Relaxed crystal structures

K2TaSbO6 (P4/mmm), relaxed in HSE06:
{"group": "P4/mmm", "cell": {"a": 3.977, "c": 7.916}, "sites": [["K", "2h", 0.5, 0.5, 0.2484], ["Sb", "1a", 0, 0, 0], ["Ta", "1b", 0, 0, 0.5], ["O", "2f", 0, 0.5, 0], ["O", "2e", 0, 0.5, 0.5], ["O", "2g", 0, 0, 0.2493]]}

K2TaSbO6 (Fm-3m), relaxed in HSE06:
{"group": "Fm-3m", "cell": {"a": 7.936}, "sites": [["K", "8c", 0.25, 0.25, 0.25], ["Sb", "4a", 0, 0, 0], ["Ta", "4b", 0.5, 0.5, 0.5], ["O", "24e", 0.25, 0, 0]]}

K2BiTaO6 (Fm-3m), relaxed in HSE06:
{"group": "Fm-3m", "cell": {"a": 8.117}, "sites": [["K", "8c", 0.25, 0.25, 0.25], ["Bi", "4a", 0, 0, 0], ["Ta", "4b", 0.5, 0.5, 0.5], ["O", "24e", 0.2562, 0, 0]]}

KBaPbTaO6 (F-43m), relaxed in HSE06:
{"group": "F-43m", "cell": {"a": 8.264}, "sites": [["K", "4c", 0.25, 0.25, 0.25], ["Ba", "4d", 0.75, 0.75, 0.75], ["Pb", "4a", 0, 0, 0], ["Ta", "4b", 0.5, 0.5, 0.5], ["O", "24f", 0.2602, 0, 0]]}

K8Bi3Ta5O24 (Pm-3m), relaxed in HSE06:
{"group": "Pm-3m", "cell": {"a": 8.079}, "sites": [["K", "8g", 0.2481, 0.2481, 0.2481], ["Bi", "3c", 0, 0.5, 0.5], ["Ta", "1a", 0, 0, 0], ["Ta", "1b", 0.5, 0.5, 0.5], ["Ta", "3d", 0.5, 0, 0], ["O", "6e", 0.2491, 0, 0], ["O", "6f", 0.2557, 0.5, 0.5], ["O", "12h", 0.2435, 0.5, 0]]}

TlBa2TaO6 (Fm-3m), relaxed in HSE06:
{"group": "Fm-3m", "cell": {"a": 8.408}, "sites": [["Ba", "8c", 0.25, 0.25, 0.25], ["Tl", "4a", 0, 0, 0], ["Ta", "4b", 0.5, 0.5, 0.5], ["O", "24e", 0.2646, 0, 0]]}

K8Bi3Ta5O24 (R3m), relaxed in HSE06:
{"group": "R3m", "cell": {"a": 11.436, "c": 14.012}, "sites": [["K", "3a", 0, 0, 0.249], ["K", "3a", 0, 0, 0.7514], ["K", "9b", 0.1656, 0.8344, 0.0832], ["K", "9b", 0.8343, 0.1657, 0.9176], ["Bi", "9b", 0.1665, 0.8335, 0.3326], ["Ta", "3a", 0, 0, 0.0074], ["Ta", "3a", 0, 0, 0.4996], ["Ta", "9b", 0.8304, 0.1696, 0.1688], ["O", "9b", 0.9178, 0.0822, 0.0805], ["O", "9b", 0.0838, 0.9162, 0.9142], ["O", "9b", 0.0814, 0.9186, 0.4181], ["O", "9b", 0.9186, 0.0814, 0.5809], ["O", "18c", 0.9959, 0.2471, 0.2464], ["O", "18c", 0.0047, 0.7514, 0.7508]]}

K8Bi3Ta5O24 (Pm-3m), relaxed in r2SCAN:
{"group": "Pm-3m", "cell": {"a": 8.099}, "sites": [["K", "8g", 0.248, 0.248, 0.248], ["Bi", "3c", 0, 0.5, 0.5], ["Ta", "1a", 0, 0, 0], ["Ta", "1b", 0.5, 0.5, 0.5], ["Ta", "3d", 0.5, 0, 0], ["O", "6e", 0.2491, 0, 0], ["O", "6f", 0.2563, 0.5, 0.5], ["O", "12h", 0.2428, 0.5, 0]]}

K8Bi3Ta5O24 (R3), relaxed in HSE06:
{"group": "R3", "cell": {"a": 11.092, "c": 18.068}, "sites": [["K", "3a", 0, 0, 0.35], ["K", "9b", 0.4978, 0.0046, 0.3489], ["K", "3a", 0, 0, 0.6257], ["K", "9b", 0.5057, 0.0033, 0.6259], ["Ta", "3a", 0, 0, 0.1477], ["Bi", "9b", 0.4997, -0.0007, 0.1473], ["Ta", "3a", 0, 0, 0.8272], ["Ta", "9b", 0.4969, -0.0071, 0.8281], ["O", "9b", 0.8389, 0.9576, 0.2185], ["O", "9b", 0.3299, 0.963, 0.2174], ["O", "9b", 0.8317, 0.4605, 0.218], ["O", "9b", 0.3293, 0.4568, 0.2179], ["O", "9b", 0.156, 0.0314, 0.7561], ["O", "9b", 0.6544, 0.0276, 0.7569], ["O", "9b", 0.1665, 0.5455, 0.7577], ["O", "9b", 0.6542, 0.5337, 0.7564]]}

K8Bi3Ta5O24 (R-3m), relaxed in HSE06:
{"group": "R-3m", "cell": {"a": 7.561, "c": 37.089}, "sites": [["K", "3a", 0, 0, 0], ["K", "3b", 0, 0, 0.5], ["K", "18h", 0.5012, 0.4988, 0.2481], ["Bi", "9e", 0.5, 0, 0], ["Ta", "9d", 0.5, 0, 0.5], ["Ta", "6c", 0, 0, 0.2488], ["O", "18h", 0.1248, 0.8752, 0.279], ["O", "18h", 0.1246, 0.8754, 0.782], ["O", "18h", 0.8661, 0.1339, 0.3476], ["O", "18h", 0.8757, 0.1243, 0.8434]]}

K8Bi3Ta5O24 (C2/m), relaxed in HSE06:
{"group": "C2/m", "cell": {"a": 13.101, "b": 7.553, "c": 13.139, "beta": 109.43}, "sites": [["K", "2a", 0, 0, 0], ["K", "2d", 0, 0.5, 0.5], ["K", "4i", 0.7507, 0, 0.7506], ["K", "8j", 0.0005, 0.7527, 0.7475], ["Bi", "2b", 0, 0.5, 0], ["Bi", "4i", 0.2499, 0, 0.7487], ["Ta", "4e", 0.25, 0.25, 0], ["Ta", "2c", 0, 0, 0.5], ["Ta", "4f", 0.25, 0.25, 0.5], ["O", "4i", 0.4153, 0, 0.8349], ["O", "8j", 0.2174, 0.1984, 0.8438], ["O", "4i", 0.9139, 0, 0.3435], ["O", "8j", 0.7153, 0.2008, 0.3438], ["O", "4i", 0.2226, 0, 0.0281], ["O", "8j", 0.4059, 0.8, 0.0321], ["O", "4i", 0.7183, 0, 0.5268], ["O", "8j", 0.9045, 0.8143, 0.5275]]}
